Relaxed structures from a DFT study of Hf in place of Al at the 180° domain wall on (21-30) in wurtzite AlN

They can include metastable forms and reference structures, such as a clean host or a free molecule. Learned potentials proposed many of the starting structures, and made any amorphous part.

The defect with the wall at one place (Al107HfN108, charge +1), relaxed in r2SCAN+rVV10:
216
Lattice="10.0516 0 0 0 8.0474 0 -0.0002 2.8696 26.946" pbc="T T T"
N 2.692 0.239 0.37
Al 4.592 0.247 0.372
N 7.717 0.239 0.371
Al 9.618 0.247 0.371
N 0.179 1.936 0.699
Al 2.08 1.929 0.702
N 5.204 1.936 0.701
Al 7.105 1.928 0.703
N 2.69 5.42 1.373
Al 4.598 5.419 1.377
N 7.715 5.42 1.374
Al 9.623 5.419 1.374
N 0.195 7.13 1.666
Al 2.069 7.127 1.659
N 5.22 7.13 1.669
Al 7.094 7.127 1.659
N 2.705 2.54 2.335
Al 4.585 2.536 2.328
N 7.73 2.54 2.336
Al 9.61 2.536 2.324
N 0.194 4.251 2.662
Al 2.075 4.258 2.657
N 5.219 4.251 2.668
Al 7.099 4.258 2.658
N 2.701 7.71 3.325
Al 4.589 7.71 3.325
N 7.726 7.71 3.325
Al 9.615 7.71 3.321
N 0.189 1.383 3.653
Al 2.079 1.383 3.653
N 5.214 1.385 3.66
Al 7.104 1.384 3.654
N 2.704 4.832 4.322
Al 4.591 4.83 4.321
N 7.728 4.832 4.323
Al 9.616 4.831 4.31
N 0.19 6.553 4.644
Al 2.082 6.556 4.64
Al 7.106 6.557 4.641
N 5.216 6.555 4.65
N 2.704 1.959 5.317
Al 4.593 1.958 5.311
N 7.729 1.96 5.317
Al 9.619 1.957 5.301
N 0.193 3.679 5.633
Al 2.082 3.682 5.636
Al 7.105 3.682 5.637
N 5.216 3.681 5.652
N 2.704 7.131 6.308
Al 4.594 7.13 6.302
N 7.73 7.132 6.308
Al 9.619 7.129 6.293
N 0.192 0.803 6.63
Al 2.082 0.806 6.629
N 5.217 0.806 6.645
Al 7.106 0.807 6.63
N 2.707 4.258 7.304
Al 4.596 4.257 7.301
N 7.728 4.258 7.305
Al 9.618 4.258 7.271
N 0.191 5.975 7.624
Al 2.081 5.98 7.619
N 5.216 5.983 7.638
Al 7.103 5.982 7.62
N 2.702 1.38 8.3
Al 4.592 1.382 8.291
N 7.73 1.381 8.3
Al 9.621 1.38 8.271
N 0.194 3.108 8.596
Al 2.083 3.104 8.606
N 5.215 3.103 8.641
Al 7.1 3.102 8.612
Al 9.613 6.546 9.269
N 2.707 6.555 9.291
Al 4.588 6.555 9.29
N 7.733 6.559 9.29
N 0.199 8.255 9.596
Al 2.08 8.27 9.612
N 5.217 8.276 9.631
Al 7.094 8.275 9.611
Al 9.601 3.711 10.215
N 2.721 3.687 10.284
Al 4.599 3.69 10.295
N 7.735 3.689 10.286
N 0.176 5.401 10.599
Al 2.094 5.396 10.578
N 5.199 5.4 10.598
Al 7.106 5.403 10.576
Al 9.605 8.85 11.197
N 2.704 8.86 11.259
Al 4.612 8.881 11.263
N 7.715 8.873 11.254
N 0.201 2.496 11.453
Al 2.13 2.505 11.541
N 5.225 2.535 11.617
Al 7.119 2.52 11.571
N 2.178 5.985 12.347
Al 5.297 6.004 12.34
N 7.195 6.006 12.335
Al 0.282 6.068 12.321
Al 2.794 7.681 12.682
N 4.689 7.691 12.687
Al 7.808 7.697 12.68
N 9.723 7.749 12.681
Hf 0.139 3.114 13.348
N 2.201 3.107 13.33
N 7.325 3.113 13.346
Al 5.334 3.118 13.364
Al 2.824 4.842 13.645
N 4.701 4.828 13.653
Al 7.771 4.894 13.665
N 9.652 5.008 13.682
N 2.166 8.283 14.323
Al 5.302 8.27 14.324
N 7.179 8.265 14.325
Al 0.287 8.227 14.358
Al 2.819 1.944 14.666
Al 7.765 1.92 14.713
N 4.702 1.96 14.654
N 9.648 1.846 14.795
N 2.173 5.399 15.306
Al 5.292 5.412 15.34
N 7.177 5.408 15.335
Al 0.289 5.44 15.378
Al 2.791 7.129 15.666
N 4.674 7.134 15.655
Al 7.808 7.128 15.678
N 9.699 7.128 15.695
N 2.168 2.522 16.311
Al 5.291 2.532 16.344
N 7.174 2.53 16.343
Al 0.284 2.509 16.404
N 9.705 4.242 16.642
N 4.671 4.256 16.648
Al 2.786 4.253 16.657
Al 7.805 4.253 16.663
N 2.16 7.701 17.314
Al 5.296 7.703 17.327
N 7.186 7.706 17.321
Al 0.272 7.706 17.354
N 4.671 9.425 17.65
Al 2.786 9.422 17.663
Al 7.806 9.425 17.678
N 9.696 9.419 17.695
Al 0.269 4.826 18.328
N 2.158 4.826 18.303
Al 5.297 4.829 18.32
N 7.189 4.828 18.31
N 4.673 6.551 18.64
Al 2.784 6.55 18.652
N 9.697 6.545 18.652
Al 7.807 6.552 18.657
Al 0.272 10 19.348
N 2.161 10.001 19.308
Al 5.293 10.001 19.321
N 7.182 10.002 19.318
Al 2.784 3.679 19.644
N 4.672 3.679 19.633
Al 7.807 3.678 19.649
N 9.698 3.677 19.64
Al 0.27 7.124 20.318
N 2.159 7.127 20.299
Al 5.295 7.127 20.31
N 7.185 7.128 20.303
Al 2.784 8.849 20.644
N 4.672 8.849 20.634
Al 7.807 8.85 20.65
N 9.697 8.845 20.649
Al 0.27 4.253 21.307
N 2.16 4.254 21.292
Al 5.295 4.253 21.301
N 7.185 4.255 21.296
Al 2.784 5.976 21.633
N 4.673 5.975 21.624
Al 7.808 5.976 21.636
N 9.698 5.973 21.631
Al 0.27 9.424 22.31
N 2.161 9.427 22.294
Al 5.295 9.425 22.301
N 7.186 9.427 22.298
Al 2.786 3.104 22.622
N 4.674 3.103 22.617
Al 7.811 3.104 22.624
N 9.7 3.102 22.62
N 2.162 6.55 23.284
Al 0.272 6.55 23.291
Al 5.298 6.551 23.287
N 7.188 6.55 23.286
Al 2.788 8.271 23.619
N 4.676 8.271 23.617
Al 7.813 8.271 23.621
N 9.701 8.27 23.623
Al 0.277 3.676 24.285
N 2.158 3.683 24.274
Al 5.302 3.676 24.283
N 7.183 3.683 24.276
Al 2.792 5.398 24.615
N 4.672 5.394 24.606
Al 7.818 5.398 24.616
N 9.697 5.394 24.608
Al 0.282 8.855 25.285
N 2.157 8.852 25.274
Al 5.308 8.855 25.283
N 7.182 8.852 25.276
Al 2.78 10.563 25.565
N 4.688 10.562 25.568
Al 7.805 10.563 25.566
N 9.713 10.562 25.569
Al 0.271 6.006 26.24
N 2.173 5.998 26.241
Al 5.296 6.005 26.239
N 7.198 5.998 26.242
Al 2.785 7.688 26.57
N 4.686 7.695 26.572
Al 7.809 7.687 26.571
N 9.71 7.694 26.572

The defect with the wall at one place (Al107HfN108, charge +1), relaxed in r2SCAN+rVV10:
216
Lattice="10.0516 0 0 0 8.0474 0 -0.0002 2.8696 26.946" pbc="T T T"
N 2.692 0.239 0.37
Al 4.593 0.247 0.372
N 7.718 0.239 0.371
Al 9.618 0.247 0.372
N 0.179 1.936 0.7
Al 2.081 1.929 0.703
N 5.204 1.937 0.702
Al 7.106 1.929 0.703
N 2.69 5.421 1.373
Al 4.598 5.419 1.376
N 7.715 5.42 1.373
Al 9.623 5.42 1.374
N 0.195 7.13 1.667
Al 2.069 7.127 1.659
N 5.22 7.131 1.669
Al 7.094 7.127 1.659
N 2.705 2.54 2.336
Al 4.584 2.536 2.328
N 7.73 2.541 2.336
Al 9.61 2.536 2.324
N 0.194 4.252 2.661
Al 2.074 4.259 2.656
N 5.219 4.252 2.667
Al 7.099 4.259 2.656
N 2.7 7.71 3.326
Al 4.589 7.711 3.325
N 7.726 7.711 3.325
Al 9.615 7.71 3.321
N 0.189 1.384 3.654
Al 2.078 1.384 3.654
N 5.214 1.385 3.66
Al 7.104 1.384 3.654
N 2.703 4.833 4.321
Al 4.59 4.832 4.319
N 7.727 4.833 4.321
Al 9.616 4.832 4.309
N 0.189 6.554 4.646
Al 2.081 6.557 4.642
Al 7.106 6.558 4.641
N 5.215 6.556 4.651
N 2.703 1.959 5.318
Al 4.592 1.958 5.31
N 7.728 1.96 5.317
Al 9.618 1.957 5.302
N 0.192 3.68 5.63
Al 2.081 3.683 5.634
N 5.215 3.682 5.648
Al 7.103 3.683 5.634
N 2.702 7.133 6.311
Al 4.592 7.133 6.302
N 7.729 7.133 6.309
Al 9.618 7.131 6.295
N 0.191 0.806 6.633
Al 2.08 0.808 6.631
N 5.215 0.808 6.646
Al 7.105 0.808 6.631
N 2.706 4.26 7.299
Al 4.594 4.259 7.296
N 7.727 4.26 7.3
Al 9.615 4.259 7.267
N 0.19 5.974 7.626
Al 2.081 5.979 7.623
N 5.214 5.983 7.639
Al 7.103 5.982 7.62
N 2.7 1.384 8.305
Al 4.592 1.384 8.294
N 7.729 1.385 8.302
Al 9.62 1.382 8.277
N 0.193 3.113 8.593
Al 2.081 3.112 8.605
N 5.214 3.109 8.634
Al 7.099 3.108 8.608
N 2.697 6.549 9.298
Al 9.615 6.548 9.265
Al 4.587 6.559 9.284
N 7.727 6.555 9.29
N 0.19 8.26 9.602
Al 2.08 8.27 9.608
N 5.21 8.281 9.634
Al 7.097 8.276 9.607
Al 9.601 3.708 10.211
N 2.715 3.696 10.278
Al 4.6 3.688 10.286
N 7.729 3.695 10.278
N 0.184 5.407 10.636
Al 2.076 5.409 10.626
N 5.212 5.407 10.623
Al 7.086 5.412 10.604
Al 9.599 8.828 11.234
N 2.716 8.843 11.286
Al 4.593 8.862 11.292
N 7.731 8.857 11.282
N 0.197 2.492 11.444
Al 2.135 2.508 11.53
N 5.218 2.532 11.605
Al 7.119 2.524 11.559
N 7.686 6.019 12.244
Al 9.579 6.082 12.231
N 2.693 5.993 12.273
Al 4.602 6.015 12.253
N 0.178 7.75 12.596
Al 2.089 7.694 12.593
N 5.191 7.711 12.602
Al 7.085 7.711 12.585
Hf 0.147 3.118 13.339
N 2.204 3.101 13.323
N 7.316 3.11 13.335
Al 5.338 3.119 13.352
Al 2.823 4.814 13.689
N 4.726 4.814 13.676
Al 7.749 4.876 13.69
N 9.668 4.988 13.718
Al 0.276 8.23 14.391
N 2.181 8.283 14.353
Al 5.286 8.278 14.363
N 7.192 8.266 14.352
N 4.699 1.963 14.649
Al 2.823 1.934 14.661
Al 7.769 1.915 14.703
N 9.647 1.85 14.787
N 2.17 5.399 15.317
Al 5.299 5.41 15.338
N 7.175 5.414 15.341
Al 0.293 5.437 15.383
Al 2.794 7.127 15.665
N 4.668 7.126 15.659
Al 7.813 7.13 15.674
N 9.697 7.122 15.702
N 2.171 2.523 16.307
Al 5.295 2.535 16.341
N 7.178 2.532 16.336
Al 0.285 2.511 16.401
N 9.707 4.241 16.649
Al 2.79 4.25 16.665
N 4.674 4.257 16.651
Al 7.809 4.253 16.666
N 2.163 7.697 17.316
Al 5.299 7.701 17.331
N 7.188 7.704 17.322
Al 0.275 7.704 17.36
N 4.674 9.425 17.645
Al 2.788 9.42 17.66
Al 7.807 9.425 17.673
N 9.698 9.418 17.692
Al 0.271 4.825 18.333
N 2.16 4.825 18.307
Al 5.3 4.828 18.322
N 7.191 4.828 18.312
N 4.675 6.55 18.642
Al 2.786 6.549 18.654
N 9.699 6.544 18.655
Al 7.809 6.552 18.658
Al 0.274 9.999 19.346
N 2.163 10 19.306
Al 5.295 10 19.319
N 7.184 10.002 19.316
Al 2.786 3.677 19.646
N 4.674 3.677 19.634
N 9.699 3.675 19.643
Al 7.809 3.677 19.65
Al 0.271 7.124 20.321
N 2.161 7.126 20.301
Al 5.297 7.126 20.311
N 7.186 7.127 20.304
Al 2.785 8.849 20.643
N 4.674 8.849 20.632
Al 7.809 8.85 20.648
N 9.699 8.845 20.648
Al 0.272 4.252 21.308
N 2.161 4.253 21.293
Al 5.297 4.252 21.302
N 7.186 4.254 21.296
Al 2.785 5.975 21.634
N 4.674 5.974 21.625
Al 7.81 5.976 21.636
N 9.699 5.972 21.632
Al 0.271 9.424 22.309
N 2.163 9.426 22.293
Al 5.296 9.425 22.3
N 7.187 9.427 22.297
Al 2.787 3.103 22.623
N 4.675 3.103 22.618
Al 7.812 3.103 22.625
N 9.701 3.102 22.622
Al 0.274 6.55 23.292
N 2.163 6.549 23.285
N 7.189 6.55 23.286
Al 5.299 6.55 23.288
Al 2.789 8.271 23.618
N 4.677 8.271 23.617
Al 7.814 8.271 23.62
N 9.703 8.27 23.622
Al 0.278 3.676 24.286
N 2.159 3.683 24.275
Al 5.303 3.676 24.284
N 7.184 3.683 24.276
Al 2.793 5.398 24.615
N 4.673 5.394 24.607
Al 7.819 5.398 24.616
N 9.698 5.393 24.609
Al 0.283 8.855 25.285
N 2.158 8.851 25.274
Al 5.308 8.855 25.282
N 7.182 8.852 25.275
Al 2.78 10.563 25.566
N 4.688 10.562 25.569
Al 7.806 10.563 25.566
N 9.714 10.561 25.57
Al 0.272 6.006 26.24
N 2.174 5.998 26.242
Al 5.297 6.006 26.239
N 7.199 5.998 26.242
Al 2.786 7.688 26.57
N 4.686 7.695 26.572
Al 7.81 7.688 26.57
N 9.711 7.694 26.572

The defect with the wall at one place (Al107HfN108, charge +1), relaxed in r2SCAN+rVV10:
216
Lattice="10.0516 0 0 0 8.0474 0 -0.0002 2.8696 26.946" pbc="T T T"
N 2.697 0.239 0.372
Al 4.597 0.247 0.374
N 7.722 0.239 0.372
Al 9.622 0.247 0.373
N 0.183 1.936 0.701
Al 2.085 1.928 0.704
N 5.208 1.937 0.703
Al 7.11 1.928 0.704
N 2.694 5.42 1.374
Al 4.602 5.419 1.378
N 7.718 5.42 1.375
Al 9.627 5.419 1.375
N 0.199 7.13 1.669
Al 2.073 7.127 1.661
N 5.224 7.131 1.671
Al 7.098 7.127 1.661
N 2.709 2.541 2.337
Al 4.588 2.537 2.328
N 7.734 2.54 2.337
Al 9.614 2.536 2.325
N 0.197 4.251 2.663
Al 2.078 4.259 2.657
N 5.223 4.252 2.669
Al 7.103 4.258 2.659
N 2.704 7.711 3.327
Al 4.592 7.711 3.327
N 7.729 7.71 3.328
Al 9.618 7.71 3.323
N 0.192 1.384 3.654
Al 2.082 1.384 3.654
N 5.217 1.385 3.66
Al 7.107 1.384 3.655
N 2.706 4.834 4.322
Al 4.594 4.832 4.32
N 7.73 4.833 4.325
Al 9.619 4.832 4.311
N 0.192 6.554 4.647
Al 2.084 6.557 4.643
Al 7.109 6.557 4.645
N 5.218 6.556 4.654
N 2.706 1.961 5.317
Al 4.595 1.959 5.31
N 7.731 1.96 5.319
Al 9.621 1.958 5.301
N 0.194 3.68 5.633
Al 2.083 3.684 5.635
Al 7.106 3.683 5.64
N 5.219 3.682 5.65
N 2.705 7.134 6.311
Al 4.595 7.133 6.304
N 7.731 7.132 6.314
Al 9.621 7.131 6.296
N 0.193 0.805 6.631
Al 2.083 0.809 6.629
N 5.218 0.809 6.645
Al 7.107 0.808 6.632
N 2.708 4.261 7.3
Al 4.596 4.26 7.296
N 7.729 4.259 7.309
Al 9.617 4.26 7.269
N 0.192 5.975 7.629
Al 2.083 5.981 7.623
N 5.216 5.983 7.642
Al 7.105 5.982 7.628
N 2.702 1.387 8.3
Al 4.593 1.385 8.291
N 7.731 1.384 8.303
Al 9.621 1.381 8.272
N 0.192 3.111 8.593
Al 2.083 3.113 8.608
N 5.218 3.108 8.634
Al 7.104 3.106 8.619
Al 9.617 6.547 9.271
N 2.701 6.556 9.297
Al 4.593 6.559 9.29
N 7.728 6.555 9.303
N 0.19 8.262 9.596
Al 2.08 8.278 9.605
N 5.215 8.285 9.628
Al 7.099 8.28 9.61
Al 9.607 3.702 10.211
N 2.713 3.699 10.275
Al 4.598 3.696 10.275
N 7.721 3.678 10.301
N 0.179 5.407 10.639
Al 2.078 5.413 10.615
N 5.215 5.412 10.632
Al 7.099 5.407 10.615
Al 9.602 8.83 11.224
Al 4.593 8.848 11.283
N 2.717 8.852 11.277
N 7.723 8.863 11.287
N 0.242 2.489 11.455
Al 2.124 2.522 11.558
N 5.188 2.537 11.632
Al 7.069 2.524 11.609
N 2.713 6.003 12.278
Al 4.586 6 12.284
N 7.724 5.977 12.296
Al 9.596 6.058 12.272
Al 2.087 7.715 12.579
N 5.2 7.704 12.592
Al 7.101 7.698 12.584
N 0.167 7.756 12.585
N 2.571 3.12 13.274
Al 4.552 3.135 13.262
N 7.689 3.111 13.283
Hf 9.748 3.136 13.269
N 5.162 4.828 13.601
Al 7.066 4.832 13.596
Al 2.146 4.89 13.619
N 0.231 5.011 13.632
Al 5.288 8.291 14.348
N 7.196 8.265 14.346
Al 0.281 8.229 14.381
N 2.173 8.265 14.351
Al 2.771 1.913 14.704
N 4.668 1.946 14.67
Al 7.766 1.894 14.728
N 9.698 1.851 14.798
N 7.195 5.402 15.344
Al 0.318 5.447 15.431
N 2.217 5.416 15.381
Al 5.282 5.416 15.372
Al 2.815 7.133 15.673
N 4.682 7.137 15.654
Al 7.817 7.109 15.659
N 9.694 7.12 15.692
N 2.166 2.529 16.333
Al 5.296 2.531 16.326
N 7.18 2.531 16.334
Al 0.294 2.517 16.404
Al 2.808 4.246 16.678
N 4.682 4.247 16.659
N 9.706 4.24 16.651
Al 7.815 4.254 16.655
N 2.168 7.706 17.32
Al 5.31 7.706 17.33
N 7.198 7.7 17.312
Al 0.278 7.71 17.355
N 4.682 9.427 17.647
Al 2.796 9.421 17.674
Al 7.811 9.421 17.674
N 9.7 9.422 17.692
Al 0.278 4.824 18.339
N 2.166 4.824 18.318
Al 5.31 4.825 18.327
N 7.199 4.824 18.309
N 4.682 6.55 18.638
Al 2.79 6.55 18.654
Al 7.816 6.55 18.653
N 9.707 6.545 18.651
Al 0.279 9.998 19.348
N 2.168 10.001 19.316
Al 5.302 10 19.319
N 7.19 10 19.315
N 4.681 3.677 19.637
Al 7.815 3.676 19.649
N 9.705 3.674 19.645
Al 2.792 3.677 19.654
Al 0.278 7.124 20.319
N 2.167 7.126 20.303
Al 5.303 7.125 20.309
N 7.193 7.125 20.3
Al 2.792 8.848 20.648
N 4.68 8.848 20.633
Al 7.814 8.848 20.648
N 9.704 8.843 20.649
Al 0.277 4.252 21.311
N 2.166 4.253 21.3
Al 5.303 4.251 21.305
N 7.192 4.253 21.296
Al 2.791 5.975 21.636
N 4.68 5.974 21.625
Al 7.815 5.975 21.635
N 9.705 5.973 21.631
Al 0.277 9.423 22.311
N 2.168 9.425 22.297
Al 5.302 9.424 22.301
N 7.192 9.425 22.297
Al 2.793 3.102 22.627
N 4.68 3.102 22.62
Al 7.817 3.102 22.625
N 9.706 3.101 22.623
Al 0.279 6.55 23.292
N 2.168 6.549 23.286
Al 5.304 6.55 23.288
N 7.194 6.549 23.286
Al 2.794 8.27 23.621
N 4.682 8.271 23.618
Al 7.819 8.27 23.621
N 9.707 8.269 23.624
Al 0.283 3.675 24.288
N 2.163 3.682 24.278
Al 5.308 3.675 24.285
N 7.189 3.682 24.277
Al 2.798 5.397 24.617
N 4.678 5.394 24.607
Al 7.823 5.397 24.616
N 9.703 5.393 24.609
Al 0.288 8.854 25.287
N 2.162 8.851 25.276
Al 5.313 8.855 25.284
N 7.187 8.851 25.276
Al 2.785 10.562 25.568
N 4.693 10.562 25.571
Al 7.81 10.562 25.568
N 9.718 10.561 25.571
Al 0.276 6.006 26.241
N 2.178 5.998 26.243
Al 5.302 6.005 26.24
N 7.203 5.997 26.243
Al 2.79 7.687 26.571
N 4.691 7.695 26.574
Al 7.814 7.687 26.571
N 9.715 7.694 26.573

The defect with the wall at one place (Al107HfN108, charge +1), relaxed in r2SCAN+rVV10:
216
Lattice="10.0516 0 0 0 8.0474 0 -0.0002 2.8696 26.946" pbc="T T T"
N 2.697 0.239 0.372
Al 4.598 0.247 0.374
N 7.722 0.238 0.371
Al 9.623 0.247 0.372
N 0.182 1.937 0.701
Al 2.085 1.928 0.704
N 5.208 1.938 0.704
Al 7.11 1.928 0.704
N 2.693 5.42 1.376
Al 4.601 5.419 1.379
N 7.718 5.419 1.375
Al 9.626 5.419 1.376
N 0.197 7.13 1.669
Al 2.072 7.127 1.661
N 5.223 7.131 1.672
Al 7.097 7.127 1.661
N 2.707 2.54 2.338
Al 4.587 2.536 2.33
N 7.732 2.54 2.338
Al 9.612 2.536 2.326
N 0.195 4.251 2.666
Al 2.076 4.258 2.659
N 5.22 4.252 2.671
Al 7.101 4.258 2.66
N 2.701 7.71 3.328
Al 4.59 7.711 3.327
N 7.726 7.71 3.328
Al 9.615 7.71 3.324
N 0.189 1.384 3.657
Al 2.079 1.384 3.656
N 5.214 1.385 3.662
Al 7.104 1.384 3.657
N 2.702 4.832 4.325
Al 4.59 4.831 4.322
N 7.727 4.832 4.327
Al 9.615 4.831 4.315
N 0.188 6.554 4.649
Al 2.08 6.557 4.644
Al 7.105 6.557 4.645
N 5.214 6.556 4.654
N 2.701 1.959 5.32
Al 4.59 1.958 5.312
N 7.726 1.959 5.321
Al 9.616 1.957 5.305
N 0.189 3.679 5.64
Al 2.079 3.682 5.639
Al 7.102 3.682 5.641
N 5.213 3.681 5.653
N 2.7 7.132 6.312
Al 4.589 7.132 6.304
N 7.725 7.132 6.314
Al 9.615 7.13 6.297
N 0.187 0.805 6.637
Al 2.077 0.808 6.633
N 5.211 0.808 6.648
Al 7.101 0.808 6.635
N 2.7 4.258 7.306
Al 4.588 4.258 7.299
N 7.723 4.258 7.311
Al 9.611 4.258 7.278
N 0.185 5.976 7.63
Al 2.076 5.981 7.624
N 5.21 5.982 7.641
Al 7.098 5.982 7.627
N 2.695 1.385 8.305
Al 4.586 1.384 8.295
N 7.722 1.383 8.305
Al 9.612 1.381 8.278
N 0.183 3.108 8.608
Al 2.074 3.109 8.616
N 5.209 3.108 8.639
Al 7.096 3.106 8.62
N 2.694 6.555 9.295
Al 4.584 6.556 9.287
N 7.721 6.555 9.299
Al 9.609 6.55 9.27
N 0.182 8.267 9.608
Al 2.074 8.277 9.614
N 5.207 8.28 9.633
Al 7.093 8.277 9.615
Al 9.602 3.699 10.229
N 2.694 3.694 10.286
Al 4.579 3.692 10.281
N 7.714 3.679 10.303
N 0.172 5.41 10.629
Al 2.068 5.414 10.613
N 5.206 5.412 10.63
Al 7.091 5.41 10.613
Al 9.599 8.832 11.237
N 2.695 8.844 11.286
Al 4.579 8.845 11.282
N 7.713 8.859 11.291
N 0.22 2.506 11.513
Al 2.118 2.523 11.585
N 5.162 2.534 11.629
Al 7.036 2.519 11.585
N 2.697 6.001 12.273
Al 4.574 5.994 12.278
N 7.72 5.98 12.289
Al 9.599 6.037 12.262
N 0.177 7.742 12.613
Al 2.066 7.713 12.62
N 5.216 7.706 12.622
Al 7.092 7.707 12.623
N 2.644 3.106 13.295
Al 4.553 3.112 13.301
N 7.597 3.105 13.29
Hf 9.626 3.116 13.315
N 5.136 4.836 13.602
Al 2.151 4.867 13.605
Al 7.03 4.851 13.578
N 0.227 4.965 13.611
N 2.694 8.273 14.261
Al 4.591 8.292 14.261
N 7.718 8.296 14.262
Al 9.62 8.251 14.286
Al 2.149 1.918 14.643
Al 7.036 1.91 14.615
N 5.149 1.953 14.612
N 0.237 1.857 14.703
N 7.192 5.399 15.33
Al 0.324 5.449 15.405
N 2.212 5.409 15.366
Al 5.286 5.421 15.368
Al 2.809 7.106 15.704
N 4.706 7.122 15.685
Al 7.8 7.09 15.691
N 9.705 7.102 15.707
N 7.201 2.531 16.339
Al 0.324 2.531 16.433
N 2.22 2.543 16.373
Al 5.286 2.543 16.38
Al 7.824 4.242 16.637
N 9.714 4.241 16.632
Al 2.824 4.254 16.675
N 4.689 4.258 16.662
Al 0.288 7.711 17.338
N 2.17 7.712 17.321
Al 5.321 7.707 17.33
N 7.199 7.707 17.316
Al 2.815 9.422 17.678
N 4.689 9.42 17.663
Al 7.824 9.428 17.653
N 9.707 9.421 17.676
Al 0.284 4.832 18.328
N 2.172 4.832 18.314
Al 5.322 4.835 18.329
N 7.212 4.828 18.297
N 4.689 6.555 18.643
N 9.715 6.552 18.645
Al 2.798 6.554 18.659
Al 7.826 6.552 18.652
Al 0.286 9.998 19.341
N 2.174 10.001 19.318
Al 5.316 10.001 19.328
N 7.202 10 19.306
Al 2.797 3.68 19.648
N 4.689 3.679 19.634
Al 7.823 3.678 19.64
N 9.714 3.677 19.634
Al 0.284 7.125 20.315
N 2.174 7.13 20.304
Al 5.31 7.128 20.312
N 7.199 7.127 20.299
N 9.71 8.846 20.644
N 4.687 8.85 20.638
Al 7.821 8.85 20.642
Al 2.798 8.851 20.65
Al 0.283 4.253 21.303
N 2.173 4.255 21.296
Al 5.309 4.253 21.303
N 7.199 4.253 21.289
Al 2.796 5.977 21.636
N 4.686 5.975 21.626
Al 7.821 5.976 21.632
N 9.711 5.974 21.627
Al 0.281 9.424 22.307
N 2.172 9.428 22.299
Al 5.308 9.426 22.304
N 7.198 9.427 22.294
Al 2.797 3.105 22.625
N 4.686 3.104 22.619
Al 7.822 3.104 22.621
N 9.711 3.103 22.618
N 7.198 6.549 23.284
Al 0.282 6.55 23.289
N 2.172 6.55 23.286
Al 5.309 6.551 23.289
Al 2.798 8.271 23.622
N 4.686 8.272 23.62
Al 7.823 8.271 23.619
N 9.711 8.271 23.621
Al 0.285 3.676 24.285
N 2.167 3.683 24.277
Al 5.312 3.677 24.285
N 7.193 3.683 24.274
Al 2.801 5.399 24.617
N 4.681 5.395 24.608
Al 7.826 5.398 24.615
N 9.706 5.394 24.608
Al 0.29 8.855 25.285
N 2.164 8.852 25.277
Al 5.315 8.856 25.285
N 7.19 8.851 25.274
Al 2.787 10.563 25.567
N 4.696 10.563 25.571
Al 7.812 10.563 25.565
N 9.721 10.562 25.569
Al 0.277 6.006 26.24
N 2.179 5.998 26.243
Al 5.303 6.006 26.241
N 7.205 5.997 26.242
Al 2.791 7.688 26.572
N 4.692 7.696 26.575
Al 7.815 7.687 26.571
N 9.716 7.695 26.573
